Relaxed surfaces of V5AlC2 (Immm)

Miller indices refer to the conventional cell with roughly a = 3.1 Å, b = 5.5 Å, c = 11.1 Å. A slab's termination, or an adsorbate's site, needn't be the most stable one. Unless it was free, the lattice is the bulk crystal's, which may come from another functional.

A (001) slab (3 Al, 6 C and 15 V atoms), relaxed in r2SCAN:
24
Lattice="3.0555 0 0 0 5.4142 0 0 0 29.9721" pbc="T T F"
C 0 0 7.355
V 1.528 1.228 7.791
V 1.528 4.186 7.791
Al 0 2.707 9.38
V 0 0 9.499
V 1.528 1.342 11.149
V 1.528 4.072 11.149
C 0 0 11.655
C 1.528 2.707 12.804
V 0 1.381 13.289
V 0 4.033 13.289
Al 1.528 0 14.986
V 1.528 2.707 14.986
V 0 1.381 16.683
V 0 4.033 16.683
C 1.528 2.707 17.169
C 0 0 18.317
V 1.528 1.342 18.823
V 1.528 4.072 18.823
V 0 0 20.473
Al 0 2.707 20.592
V 1.528 1.228 22.181
V 1.528 4.186 22.181
C 0 0 22.617

A (013) slab (8 Al, 16 C and 40 V atoms), relaxed in r2SCAN:
64
Lattice="3.0555 0 0 0 19.6471 0 0 0 26.7445" pbc="T T F"
V 0 19.378 7.344
V 1.528 17.613 7.94
V 0 7.68 8.171
V 0 14.312 8.339
V 1.528 4.394 8.354
Al 0 2.218 8.596
C 0 5.737 8.602
Al 1.528 12.133 8.602
C 1.528 15.621 8.688
C 1.528 8.721 8.942
C 0 18.393 9.134
V 0 10.014 9.447
V 1.528 0.118 9.455
V 1.528 6.558 9.714
V 0 16.414 9.754
V 0 4.439 10.31
V 1.528 14.31 10.356
V 1.528 2.345 10.909
V 0 12.244 10.912
V 1.528 8.81 11.17
V 0 18.664 11.281
C 0 10.179 11.52
C 1.528 0.373 11.623
Al 0 6.689 11.864
Al 1.528 16.549 11.926
C 0 3.198 12.071
C 1.528 13.05 12.092
V 1.528 4.561 12.456
V 0 14.422 12.483
V 1.528 11.008 12.647
V 0 1.221 12.737
V 0 8.941 13.32
V 1.528 18.786 13.425
V 1.528 6.859 14.008
V 0 16.719 14.097
V 0 3.52 14.288
V 1.528 13.305 14.262
C 1.528 4.882 14.674
C 0 14.678 14.652
Al 0 11.178 14.819
Al 1.528 1.391 14.881
C 0 7.707 15.122
C 1.528 17.548 15.225
V 1.528 9.063 15.464
V 0 18.918 15.575
V 0 5.735 15.836
V 1.528 15.484 15.833
V 1.528 3.642 16.434
V 0 13.417 16.389
V 0 1.523 17.03
V 1.528 11.313 16.991
V 0 7.962 17.289
V 1.528 17.713 17.298
C 1.528 9.334 17.61
C 0 19.007 17.803
C 1.528 2.343 18.143
Al 1.528 5.862 18.149
C 0 12.107 18.057
Al 0 15.595 18.143
V 0 3.686 18.391
V 1.528 13.415 18.406
V 1.528 0.401 18.573
V 0 10.115 18.804
V 1.528 8.349 19.401

A (011) slab (6 Al, 12 C and 30 V atoms), relaxed in r2SCAN:
48
Lattice="3.0555 0 0 0 12.3086 0 0 0 29.1468" pbc="T T F"
Al 1.528 7.521 7.136
V 0 9.524 7.919
V 1.528 3.397 8.064
C 0 4.343 8.927
C 1.528 10.545 8.86
V 0 6.417 9.063
V 1.528 0.312 9.222
V 0 2.389 9.709
V 1.528 8.571 9.67
V 1.528 4.581 10.232
V 0 10.715 10.188
C 1.528 6.62 10.508
C 0 0.447 10.605
V 1.528 1.414 11.622
V 0 7.539 11.565
Al 1.528 9.706 12.136
Al 0 3.573 12.154
V 1.528 5.735 12.647
V 0 11.869 12.657
C 1.528 0.563 13.634
C 0 6.74 13.625
V 1.528 2.645 14.114
V 0 8.796 14.113
V 0 4.776 14.575
V 1.528 10.904 14.571
V 0 0.727 15.033
V 1.528 6.884 15.034
C 0 2.809 15.512
C 1.528 8.94 15.522
V 1.528 3.811 16.49
V 0 9.945 16.499
Al 0 5.975 17.011
Al 1.528 12.108 16.993
V 0 1.958 17.525
V 1.528 8.142 17.581
C 1.528 2.924 18.542
C 0 9.06 18.639
V 0 11.099 18.915
V 1.528 4.965 18.959
V 1.528 0.983 19.438
V 0 7.11 19.477
V 0 3.06 19.924
V 1.528 9.264 20.083
C 1.528 11.338 20.22
C 0 5.135 20.287
V 0 12.283 21.082
V 1.528 6.156 21.228
Al 0 8.16 22.011

A (010) slab (4 Al, 8 C and 20 V atoms), relaxed in r2SCAN:
32
Lattice="3.0555 0 0 0 11.0539 0 0 0 25.3377" pbc="T T F"
V 0 3.087 7.753
V 0 7.967 7.753
Al 0 0 8.354
V 1.528 5.527 8.568
C 1.528 3.479 8.844
C 1.528 7.575 8.844
V 1.528 1.649 9.782
V 1.528 9.405 9.782
V 0 3.872 10.104
V 0 7.182 10.104
V 0 0 11.168
C 0 2.157 11.195
C 0 8.897 11.195
Al 1.528 5.527 11.479
V 1.528 1.725 12.499
V 1.528 9.329 12.499
V 0 3.802 12.838
V 0 7.252 12.838
Al 0 0 13.858
C 1.528 3.37 14.142
C 1.528 7.684 14.142
V 1.528 5.527 14.169
V 1.528 1.655 15.234
V 1.528 9.398 15.234
V 0 3.878 15.556
V 0 7.176 15.556
C 0 2.048 16.493
C 0 9.006 16.493
V 0 0 16.77
Al 1.528 5.527 16.984
V 1.528 2.44 17.584
V 1.528 8.614 17.584

A (012) slab (6 Al, 12 C and 30 V atoms), relaxed in r2SCAN with the first 22 atoms held:
48
Lattice="3.0555 0 0 0 15.4739 0 0 0 26.5702" pbc="T T F"
V 1.528 5.932 11.111
V 0 13.704 11.148
V 0 3.789 11.351
Al 1.528 11.526 11.351
V 1.528 1.646 11.591
V 0 9.347 11.555
C 1.528 14.977 11.76
C 0 2.232 12.876
V 0 0.089 13.045
V 1.528 7.861 13.081
Al 0 5.683 13.285
V 1.528 13.42 13.285
V 1.528 3.505 13.489
V 0 11.277 13.525
C 0 9.134 13.694
C 1.528 11.863 14.81
V 0 2.019 15.015
V 1.528 9.72 14.979
V 0 7.578 15.219
Al 1.528 15.314 15.219
V 0 13.136 15.423
V 1.528 5.435 15.459
V 0 9.854 7.62
C 1.528 11.128 7.943
V 1.528 13.144 7.915
C 0 14.017 8.898
V 0 11.772 9.197
Al 0 1.929 9.285
V 1.528 4.115 9.368
V 1.528 9.58 9.443
V 0 7.463 9.67
V 1.528 15.162 9.679
C 0 5.369 9.902
C 1.528 8.045 10.924
C 1.528 3.324 15.683
C 0 5.999 16.621
V 0 3.944 17.016
V 1.528 11.637 16.953
V 1.528 1.758 17.136
V 1.528 7.102 17.309
Al 0 9.371 17.332
V 0 15.049 17.368
C 0 12.95 17.526
C 1.528 0.174 18.559
V 1.528 13.488 18.84
V 0 11.6 19.046
V 0 1.427 19.128
Al 1.528 3.583 19.209

A (103) slab (5 Al, 10 C and 25 V atoms), relaxed in r2SCAN:
40
Lattice="5.4142 0 0 -2.7071 7.18 0 0 0 25.89" pbc="T T F"
C 0 1.763 7.619
Al 0 5.271 7.916
V 1.299 0.377 8.207
V 4.115 0.377 8.207
V 2.707 5.263 8.263
V 1.358 3.019 8.403
V 4.056 3.019 8.403
C 2.707 1.628 9.146
C 2.707 6.907 9.627
V -1.373 5.544 10.465
V 1.373 5.544 10.465
Al 0 3.262 10.637
V 2.707 3.269 10.588
V 1.39 0.991 10.688
V 4.024 0.991 10.688
C 0 6.825 11.546
C 2.707 4.96 11.959
Al 0 1.329 12.945
V 2.707 1.329 12.945
V 1.387 3.62 12.867
V 4.027 3.62 12.867
V -1.32 6.218 13.023
V 1.32 6.218 13.023
C 0 4.877 13.931
C 2.707 3.013 14.344
V 1.39 1.666 15.202
V 4.024 1.666 15.202
V 0 6.568 15.302
Al 2.707 6.576 15.253
V -1.335 4.294 15.425
V 1.335 4.294 15.425
C 0 2.931 16.263
C 2.707 1.03 16.744
V -1.349 6.819 17.487
V 1.349 6.819 17.487
V 0 4.575 17.627
V 1.299 2.281 17.683
V 4.115 2.281 17.683
Al 2.707 4.567 17.974
C 0 0.895 18.271

A (015) slab (12 Al, 24 C and 60 V atoms), relaxed in r2SCAN:
96
Lattice="3.0555 0 0 0 29.2408 0 0 0 26.8403" pbc="T T F"
Al 1.528 27.122 7.125
V 0 22.712 7.563
C 0 9.928 8.072
C 1.528 23.876 8.115
V 1.528 8.593 8.184
V 0 5.034 8.297
V 0 25.26 8.325
V 1.528 0.353 8.388
C 1.528 6.35 8.395
V 1.528 19.559 8.435
C 0 20.915 8.405
V 1.528 11.127 8.48
V 0 14.605 8.484
Al 1.528 2.955 9.083
Al 0 17.475 9.08
V 0 27.814 9.241
V 1.528 21.945 9.325
V 0 7.165 9.47
V 1.528 13.316 9.714
V 0 9.853 10.247
V 0 1.02 10.278
V 1.528 24.462 10.259
C 0 25.88 10.296
C 1.528 28.819 10.296
V 1.528 5.371 10.357
V 0 20.023 10.354
C 1.528 11.265 10.48
C 0 14.364 10.529
V 1.528 15.738 10.466
V 1.528 26.932 11.213
V 0 3.515 11.352
Al 1.528 7.975 11.391
V 1.528 18.136 11.375
Al 0 22.551 11.399
V 0 12.252 11.468
V 1.528 0.279 12.277
C 1.528 4.567 12.343
C 0 19.191 12.344
V 0 25.059 12.319
C 0 1.686 12.384
V 0 5.983 12.422
V 1.528 10.428 12.445
V 1.528 20.609 12.418
V 0 14.851 12.483
C 1.528 16.274 12.494
Al 0 27.584 13.31
V 1.528 2.722 13.363
V 0 17.344 13.368
V 0 8.553 13.477
Al 1.528 12.932 13.531
V 1.528 23.172 13.472
C 0 24.243 14.346
V 0 0.848 14.396
V 1.528 5.292 14.419
V 0 19.908 14.422
V 1.528 25.665 14.357
C 0 6.708 14.497
C 1.528 9.589 14.457
V 1.528 15.457 14.521
C 1.528 21.325 14.496
V 0 10.996 14.563
Al 0 3.3 15.449
Al 1.528 17.966 15.442
V 1.528 28.264 15.372
V 1.528 7.76 15.488
V 0 22.381 15.465
V 0 13.584 15.627
C 1.528 26.152 16.311
C 0 0.011 16.36
V 0 24.779 16.374
V 0 5.905 16.483
C 0 11.697 16.545
C 1.528 14.636 16.544
V 1.528 20.494 16.486
V 1.528 1.422 16.593
V 1.528 10.256 16.562
V 0 16.054 16.582
V 0 27.2 17.127
V 1.528 4.111 17.37
V 0 18.572 17.515
V 1.528 12.702 17.6
Al 0 8.321 17.757
Al 1.528 23.041 17.76
V 0 0.148 18.36
C 0 4.925 18.446
C 1.528 19.601 18.435
V 0 20.957 18.405
V 1.528 25.911 18.356
V 1.528 6.242 18.543
V 0 10.922 18.452
V 1.528 15.256 18.515
V 0 2.682 18.656
C 0 16.64 18.726
C 1.528 1.347 18.768
V 1.528 17.804 19.277
Al 0 13.394 19.716

A (121) slab (6 Al, 12 C and 30 V atoms), relaxed in r2SCAN:
48
Lattice="6.3411 0 0 -2.5574 7.2347 0 0 0 25.3109" pbc="T T F"
C 5.185 2.968 7.349
V 4.572 1.12 7.528
V 0.018 4.613 7.507
Al 2.596 5.79 7.499
V 0.738 2.268 7.746
C 2.588 1.292 7.959
V 3.221 3.284 7.989
V -1.258 6.903 8.083
C -0.461 5.365 9.32
V -1.004 3.359 9.423
V 0.921 6.973 9.351
Al 5.926 0.789 9.677
V 1.442 4.401 9.651
V 2.047 1.841 9.942
V 3.845 5.447 9.941
C 3.326 3.425 10.052
C 2.869 0.336 11.268
V -0.22 5.575 11.344
V 4.202 1.916 11.407
Al 0.327 2.977 11.677
V 2.205 6.589 11.66
V 2.767 4.033 11.94
V 0.848 0.387 11.972
C 4.111 5.608 12.012
V 3.079 0.515 13.339
C 3.599 2.529 13.299
V -1.398 4.103 13.371
Al 1.043 5.16 13.634
V 5.506 1.547 13.651
V 3.509 6.221 13.904
C 1.058 0.566 14.043
V 1.589 2.562 13.967
C 4.384 4.711 15.259
V 3.865 2.69 15.37
V -0.677 6.295 15.369
Al 4.342 0.113 15.634
V -0.072 3.735 15.66
V 2.373 4.778 15.887
V 0.449 1.163 15.96
C 1.83 2.772 15.991
V 2.628 1.233 17.228
V 4.49 4.852 17.322
C -1.219 6.844 17.352
V 0.631 5.868 17.565
Al 5.115 2.346 17.812
V 1.351 3.524 17.804
V 3.138 7.016 17.783
C 2.526 5.169 17.962
